Relaxed surfaces of Zr3WN6 (Cmc21)

Miller indices refer to the conventional cell with roughly a = 8.7 Å, b = 11.0 Å, c = 5.4 Å. A slab's termination, or an adsorbate's site, needn't be the most stable one. Unless it was free, the lattice is the bulk crystal's, which may come from another functional.

A (110) slab with H added as an adsorbate (1 H, 24 N, 4 W and 12 Zr atoms), relaxed in r2SCAN with the first 30 atoms held:
41
Lattice="5.3206 0 0 0 6.9529 0 0 0 27.9281" pbc="T T F"
N 1.358 2.739 6.361
N 1.351 5.914 6.551
Zr 2.195 0.823 6.83
W 2.11 4.304 7.091
N 3.931 4.289 7.34
N 3.87 0.776 7.968
Zr 5.052 2.583 7.973
N 1.163 0.976 8.534
Zr 0.034 6.107 8.668
N 1.264 4.16 8.77
N 3.992 2.838 9.846
Zr 2.702 0.812 10.014
N 3.878 5.95 10.256
Zr 2.393 4.482 10.636
N 1.208 6.206 10.557
N 1.489 2.482 11.265
W 4.922 2.557 11.4
N 3.994 1.094 12.024
Zr 5.064 6.13 12.038
N 4.227 3.933 12.442
N 1.567 4.664 12.986
N 1.334 0.55 13.405
Zr 2.403 2.467 13.39
W 2.262 6.04 14.028
N 4.15 6.115 14.163
Zr 5.053 4.115 14.792
N 3.868 2.391 14.872
N 1.218 2.648 15.173
Zr 0.042 0.833 15.414
N 1.332 5.759 15.582
Zr 2.694 2.495 16.668
N 3.953 4.387 16.711
N 3.831 0.687 16.897
Zr 2.42 6.124 17.407
N 1.195 0.909 17.536
N 1.361 4.298 18.263
W 4.739 4.299 18.387
Zr 4.825 0.832 18.635
N 4.039 2.739 19.034
H 1.844 3.909 19.078
N 3.986 5.864 19.093

A (110) slab (24 N, 4 W and 12 Zr atoms), relaxed in HSE06+D4 with the first 30 atoms held:
40
Lattice="5.3206 0 0 0 6.9529 0 0 0 27.9281" pbc="T T F"
N 1.358 2.739 6.361
N 1.351 5.914 6.551
Zr 2.195 0.823 6.83
W 2.11 4.304 7.091
N 3.931 4.289 7.34
N 3.87 0.776 7.968
Zr 5.052 2.583 7.973
N 1.163 0.976 8.534
Zr 0.034 6.107 8.668
N 1.264 4.16 8.77
N 3.992 2.838 9.846
Zr 2.702 0.812 10.014
N 3.878 5.95 10.256
Zr 2.393 4.482 10.636
N 1.208 6.206 10.557
N 1.489 2.482 11.265
W 4.922 2.557 11.4
N 3.994 1.094 12.024
Zr 5.064 6.13 12.038
N 4.227 3.933 12.442
N 1.567 4.664 12.986
N 1.334 0.55 13.405
Zr 2.403 2.467 13.39
W 2.262 6.04 14.028
N 4.15 6.115 14.163
Zr 5.053 4.115 14.792
N 3.868 2.391 14.872
N 1.218 2.648 15.173
Zr 0.042 0.833 15.414
N 1.332 5.759 15.582
N 3.908 4.441 16.619
Zr 2.708 2.488 16.721
N 3.817 0.668 16.865
N 1.201 0.863 17.42
Zr 2.393 6.023 17.42
N 1.252 4.337 18.051
W 4.764 4.303 18.286
Zr 4.853 0.821 18.548
N 4.022 2.684 18.802
N 4.016 5.865 19.004

A (110) slab with H added as an adsorbate (1 H, 24 N, 4 W and 12 Zr atoms, net moment 1 μB), relaxed in HSE06+D4 with the first 30 atoms held:
41
Lattice="5.3206 0 0 0 6.9529 0 0 0 27.9281" pbc="T T F"
N 1.358 2.739 6.361
N 1.351 5.914 6.551
Zr 2.195 0.823 6.83
W 2.11 4.304 7.091
N 3.931 4.289 7.34
N 3.87 0.776 7.968
Zr 5.052 2.583 7.973
N 1.163 0.976 8.534
Zr 0.034 6.107 8.668
N 1.264 4.16 8.77
N 3.992 2.838 9.846
Zr 2.702 0.812 10.014
N 3.878 5.95 10.256
Zr 2.393 4.482 10.636
N 1.208 6.206 10.557
N 1.489 2.482 11.265
W 4.922 2.557 11.4
N 3.994 1.094 12.024
Zr 5.064 6.13 12.038
N 4.227 3.933 12.442
N 1.567 4.664 12.986
N 1.334 0.55 13.405
Zr 2.403 2.467 13.39
W 2.262 6.04 14.028
N 4.15 6.115 14.163
Zr 5.053 4.115 14.792
N 3.868 2.391 14.872
N 1.218 2.648 15.173
Zr 0.042 0.833 15.414
N 1.332 5.759 15.582
N 3.9 4.459 16.6
Zr 2.706 2.505 16.692
N 3.825 0.681 16.854
N 1.201 0.87 17.413
Zr 2.487 6.049 17.371
N 1.426 4.261 18.206
W 4.775 4.287 18.295
Zr 4.869 0.823 18.544
N 4.024 2.697 18.809
N 4.043 5.881 18.987
H 1.857 3.979 19.091

A (110) slab with H added as an adsorbate (1 H, 24 N, 4 W and 12 Zr atoms), relaxed in HSE06+D4 with the first 30 atoms held:
41
Lattice="5.3206 0 0 0 6.9529 0 0 0 27.9281" pbc="T T F"
N 1.358 2.739 6.361
N 1.351 5.914 6.551
Zr 2.195 0.823 6.83
W 2.11 4.304 7.091
N 3.931 4.289 7.34
N 3.87 0.776 7.968
Zr 5.052 2.583 7.973
N 1.163 0.976 8.534
Zr 0.034 6.107 8.668
N 1.264 4.16 8.77
N 3.992 2.838 9.846
Zr 2.702 0.812 10.014
N 3.878 5.95 10.256
Zr 2.393 4.482 10.636
N 1.208 6.206 10.557
N 1.489 2.482 11.265
W 4.922 2.557 11.4
N 3.994 1.094 12.024
Zr 5.064 6.13 12.038
N 4.227 3.933 12.442
N 1.567 4.664 12.986
N 1.334 0.55 13.405
Zr 2.403 2.467 13.39
W 2.262 6.04 14.028
N 4.15 6.115 14.163
Zr 5.053 4.115 14.792
N 3.868 2.391 14.872
N 1.218 2.648 15.173
Zr 0.042 0.833 15.414
N 1.332 5.759 15.582
Zr 2.693 2.483 16.636
N 3.946 4.389 16.672
N 3.826 0.693 16.87
Zr 2.44 6.13 17.37
N 1.187 0.893 17.502
N 1.356 4.301 18.193
W 4.742 4.293 18.328
Zr 4.83 0.825 18.592
N 4.056 2.739 18.974
H 1.833 3.929 19.017
N 4.003 5.857 19.033
